Relaxed structures: Si0.90625Ge0.09375/Si0.25Ge0.75 on Si(110)

Each layer is strained to the substrate's lattice, and an alloy is one quasirandom cell.

A superlattice of the two layers (Ge54Si74), relaxed in r2SCAN:
128
Lattice="7.682 0 0 0 10.864 0 0 0 31.479" pbc="T T T"
Si 1.921 4.098 0.981
Si 5.761 4.07 0.982
Si 3.848 5.421 0.97
Si 7.674 5.42 0.997
Si 1.922 9.526 1.001
Si 5.759 9.496 0.952
Si 3.847 10.851 1.01
Si 7.676 10.852 0.99
Si 0.001 1.367 2.888
Si 3.841 1.37 2.903
Si 1.918 2.721 2.883
Si 5.764 2.709 2.894
Si 0.002 6.785 2.904
Si 3.84 6.787 2.88
Si 1.919 8.145 2.896
Si 5.763 8.125 2.86
Si 0.022 0.035 4.815
Si 3.82 0.028 4.825
Si 1.916 4.067 4.816
Si 5.766 4.06 4.813
Si 3.845 5.406 4.784
Si 7.678 5.426 4.824
Si 1.918 9.532 4.793
Ge 5.766 9.513 4.808
Si 5.761 2.717 6.748
Ge 3.864 6.76 6.749
Ge 1.895 8.171 6.747
Si 0.005 1.364 6.753
Si 3.838 1.363 6.756
Si 1.922 2.724 6.753
Si 7.662 6.763 6.756
Si 5.786 8.15 6.766
Si 3.845 0.004 8.678
Si 7.68 0.01 8.682
Si 1.917 4.069 8.681
Si 5.765 4.062 8.682
Si 3.841 5.405 8.71
Si 7.681 5.425 8.685
Si 1.919 9.529 8.701
Si 5.766 9.508 8.679
Si 0 1.364 10.599
Si 3.841 1.363 10.596
Si 1.918 2.715 10.599
Si 5.765 2.708 10.598
Si 0.003 6.789 10.603
Si 3.839 6.787 10.611
Si 5.763 8.133 10.584
Si 1.92 8.152 10.601
Si 0.021 0.031 12.526
Si 3.821 0.023 12.522
Si 1.916 4.074 12.52
Si 5.766 4.066 12.509
Si 3.845 5.405 12.515
Si 7.677 5.425 12.522
Si 1.917 9.531 12.5
Ge 5.766 9.51 12.539
Si 0.006 1.387 14.443
Si 3.836 1.39 14.426
Si 1.922 2.732 14.449
Si 5.76 2.719 14.431
Ge 1.894 8.144 14.432
Ge 3.862 6.752 14.486
Si 7.662 6.753 14.46
Si 5.786 8.122 14.479
Ge 3.844 0.045 16.392
Ge 7.681 0.044 16.42
Ge 1.922 4.079 16.43
Ge 5.76 4.074 16.407
Si 7.678 5.453 16.408
Ge 1.924 9.488 16.437
Ge 5.76 9.469 16.438
Si 3.844 5.454 16.485
Ge 3.846 1.335 18.439
Ge 5.76 2.756 18.444
Ge 7.675 6.743 18.412
Ge 1.952 8.127 18.441
Ge 7.678 1.345 18.459
Ge 1.924 2.764 18.482
Si 3.847 6.723 18.465
Ge 5.73 8.149 18.485
Si 3.825 5.453 20.446
Si 1.95 4.095 20.457
Ge 5.729 4.062 20.481
Ge 0.016 5.432 20.454
Si 5.758 9.445 20.489
Ge 1.923 9.475 20.455
Ge 3.877 10.857 20.458
Ge 7.645 10.85 20.462
Ge 1.928 2.778 22.437
Si 5.754 8.158 22.446
Ge 3.864 1.368 22.456
Ge 7.658 1.375 22.455
Si 5.754 2.753 22.467
Ge 3.866 6.749 22.461
Ge 7.654 6.771 22.48
Ge 1.925 8.15 22.47
Ge 5.756 4.082 24.448
Ge 5.754 9.456 24.45
Ge 3.846 0.029 24.467
Ge 7.677 0.022 24.47
Ge 1.925 4.112 24.473
Si 3.853 5.473 24.486
Si 7.67 5.451 24.461
Ge 1.927 9.483 24.477
Ge 3.845 1.344 26.491
Ge 7.678 1.348 26.492
Ge 1.924 2.771 26.511
Ge 5.759 2.759 26.484
Si 3.849 6.723 26.476
Ge 7.674 6.74 26.457
Ge 1.951 8.121 26.479
Ge 5.73 8.143 26.504
Si 1.95 4.088 28.496
Ge 5.728 4.057 28.528
Ge 0.017 5.433 28.5
Si 3.824 5.453 28.458
Si 5.757 9.45 28.503
Ge 1.924 9.476 28.491
Ge 3.877 10.863 28.505
Ge 7.646 10.854 28.493
Ge 3.866 1.341 30.529
Ge 7.657 1.352 30.507
Si 5.755 2.749 30.524
Ge 1.928 2.768 30.481
Ge 3.867 6.758 30.466
Ge 7.654 6.783 30.518
Ge 1.926 8.175 30.526
Si 5.754 8.186 30.476
